Relaxed structures: TiC on BeTe(110)

The contact is strained to fit the semiconductor's face, in one or more orientations, and the learned potential PET-MAD chose the terminations. DFT then relaxed each cell, with the semiconductor's middle held.

A periodic cell with two interfaces (Be52C55Te60Ti66), relaxed in r2SCAN:
233
Lattice="8.0047 0 0 0 11.3204 0 -2.5338 0.7703 46.0151" pbc="T T T"
Be 2.001 2.83 0
Be 6.003 2.83 0
Te 0 4.245 0
Te 4.002 4.245 0
Be 2.001 8.49 0
Be 6.003 8.49 0
Te 0 9.905 0
Te 4.002 9.905 0
Te 2.001 1.415 2.001
Te 6.003 1.415 2.001
Be 0 5.66 2.001
Be 4.002 5.66 2.001
Te 2.001 7.075 2.001
Te 6.003 7.075 2.001
Be 0 11.32 2.001
Be 4.002 11.32 2.001
Be 2.001 2.83 4.002
Be 6.003 2.83 4.002
Te 0 4.245 4.002
Te 4.002 4.245 4.002
Be 2.001 8.49 4.002
Be 6.003 8.49 4.002
Te 0 9.905 4.002
Te 4.002 9.905 4.002
Te 2.001 1.415 6.003
Te 6.003 1.415 6.003
Be 0 5.66 6.003
Be 4.002 5.66 6.003
Te 2.001 7.075 6.003
Te 6.003 7.075 6.003
Be 0 11.32 6.003
Be 4.002 11.32 6.003
Be 2.006 2.807 8.047
Be 6.006 2.806 8.044
Te -0.001 4.223 7.991
Te 4.002 4.227 7.995
Te -0.004 9.887 8.001
Te 4.001 9.885 8
Be 1.994 8.467 8.053
Be 5.998 8.46 8.058
Be 0.01 0.384 9.532
Be 4.023 0.381 9.529
Be -0.028 6.024 9.533
Be 3.986 6.026 9.544
Te 2.02 1.508 10.129
Te 6.019 1.521 10.13
Te 1.974 7.152 10.132
Te 5.984 7.159 10.146
Te 3.303 4.43 13.743
Te 4.518 0.523 13.783
Te 0.246 1.207 13.804
Te -0.322 5.384 13.777
Te 3.689 7.994 13.771
Te -0.576 9.074 13.807
Be 1.151 7.305 14.092
Be 2.579 2.019 14.156
Ti 5.205 9.447 15.897
Ti 6.005 1.267 16.037
Ti 1.595 5.385 16.01
Ti 4.493 6.34 15.977
Ti -0.54 7.397 16.021
Ti 0.187 10.52 16.045
Ti 3.054 0.274 16.082
Ti 0.927 2.272 16.14
Ti 3.784 3.249 16.083
Ti 6.729 4.343 16.082
Ti 2.289 8.458 16.05
C 2.823 6.726 17.047
C 5.703 7.748 16.996
C 3.543 9.817 17.041
C 6.445 10.848 16.985
C 1.354 0.576 17.149
C 4.285 1.552 17.13
C -0.818 2.617 17.102
C 2.103 3.677 17.113
C 4.987 4.662 17.074
C -0.103 5.679 17.115
C 0.599 8.79 17.115
Ti 6.204 6.058 18.445
Ti 4.039 8.109 18.414
Ti 6.931 9.125 18.419
Ti 4.765 11.178 18.439
Ti -0.327 0.911 18.48
Ti 2.59 1.929 18.503
Ti 5.495 2.963 18.467
Ti 0.403 4.013 18.483
Ti 3.308 5.016 18.452
Ti 1.12 7.086 18.463
Ti 1.85 10.16 18.464
C 5.968 1.24 19.623
C 0.874 2.277 19.639
C 3.788 3.311 19.633
C 6.694 4.34 19.628
C 1.603 5.371 19.627
C 4.512 6.397 19.609
C -0.588 7.427 19.612
C 2.328 8.447 19.613
C 5.233 9.471 19.598
C 0.139 10.506 19.613
C 3.065 11.531 19.625
Ti 1.36 0.558 20.903
Ti 4.276 1.592 20.899
Ti -0.822 2.627 20.904
Ti 2.09 3.653 20.908
Ti 4.999 4.686 20.895
Ti -0.098 5.717 20.897
Ti 2.818 6.738 20.89
Ti 5.723 7.768 20.88
Ti 0.629 8.793 20.887
Ti 3.543 9.816 20.884
Ti 6.45 10.849 20.882
C -0.341 0.909 22.114
C 2.571 1.938 22.122
C 5.482 2.97 22.12
C 0.388 4 22.123
C 3.298 5.029 22.122
C 6.208 6.055 22.117
C 1.116 7.084 22.119
C 4.026 8.111 22.113
C -1.071 9.14 22.105
C 1.841 10.169 22.111
C 4.753 11.196 22.113
Ti 5.962 1.256 23.338
Ti 0.87 2.287 23.345
Ti 3.783 3.319 23.349
Ti 6.692 4.349 23.341
Ti 4.511 6.401 23.349
Ti -0.586 7.426 23.339
Ti 2.328 8.453 23.338
Ti 5.233 9.482 23.328
Ti 0.137 10.51 23.329
Ti 3.054 11.545 23.328
Ti 1.6 5.375 23.35
C 1.358 0.576 24.611
C 4.263 1.602 24.607
C -0.824 2.635 24.611
C 2.091 3.667 24.625
C 4.989 4.69 24.624
C -0.099 5.716 24.614
C 2.821 6.743 24.631
C 5.718 7.772 24.614
C 0.632 8.801 24.597
C 3.538 9.822 24.607
C 6.446 10.863 24.595
Ti 1.838 10.179 25.743
Ti -0.352 0.906 25.764
Ti 2.563 1.95 25.775
Ti 5.48 2.988 25.777
Ti 0.373 4.005 25.779
Ti 3.291 5.042 25.808
Ti 6.207 6.053 25.792
Ti 1.116 7.095 25.788
Ti 4.018 8.109 25.804
Ti -1.089 9.139 25.751
Ti 4.733 11.195 25.754
C 5.965 1.234 27.142
C -1.296 4.338 27.105
C -0.565 7.457 27.095
C 0.131 10.552 27.085
C 3.067 11.573 27.099
C 0.873 2.287 27.213
C 3.771 3.34 27.179
C 1.597 5.384 27.187
C 2.33 8.456 27.174
C 5.214 9.465 27.156
C 4.53 6.415 27.253
Ti 4.237 1.583 28.142
Ti 0.605 8.867 28.109
Ti 6.428 10.86 28.13
Ti 1.371 0.519 28.195
Ti -0.847 2.6 28.168
Ti 2.067 3.718 28.226
Ti 5.032 4.663 28.219
Ti -0.138 5.756 28.172
Ti 5.755 7.813 28.216
Ti 3.487 9.847 28.213
Ti 2.814 6.752 28.335
Be 1.646 10.097 30.095
Te 3.362 0.53 30.423
Te -0.769 4.119 30.406
Be 1.224 5.481 30.356
Te 4.171 8.288 30.408
Te -0.399 11.713 30.39
Te 3.398 4.64 30.477
Te 0.267 7.708 30.499
Te 1.456 5.107 33.918
Te 5.468 5.129 33.905
Te 1.469 10.731 33.905
Te 5.471 10.751 33.88
Be -0.55 3.975 34.499
Be 3.474 3.983 34.496
Be -0.542 9.619 34.498
Be 3.48 9.61 34.487
Be 5.471 0.74 35.958
Be 1.469 0.75 35.966
Te -0.536 2.163 36.024
Te 3.472 2.165 36.019
Be 1.463 6.42 35.989
Be 5.467 6.41 35.99
Te -0.539 7.826 36.042
Te 3.469 7.825 36.041
Be -0.534 3.597 38.029
Be 3.47 3.596 38.028
Te 1.468 5.014 38.012
Te 5.47 5.013 38.015
Be -0.535 9.266 38.034
Be 3.468 9.264 38.033
Te 1.468 10.684 38.007
Te 5.468 10.682 38.007
Be 1.469 0.77 40.012
Be 5.471 0.77 40.012
Te -0.533 2.185 40.012
Te 3.47 2.185 40.012
Be 1.469 6.431 40.012
Be 5.471 6.431 40.012
Te -0.533 7.846 40.012
Te 3.47 7.846 40.012
Be -0.533 3.6 42.013
Be 3.47 3.6 42.013
Te 1.469 5.015 42.013
Te 5.471 5.015 42.013
Be -0.533 9.261 42.013
Be 3.47 9.261 42.013
Te 1.469 10.676 42.013
Te 5.471 10.676 42.013
Be 1.469 0.77 44.014
Be 5.471 0.77 44.014
Te -0.533 2.185 44.014
Te 3.47 2.185 44.014
Be 1.469 6.431 44.014
Be 5.471 6.431 44.014
Te -0.533 7.846 44.014
Te 3.47 7.846 44.014
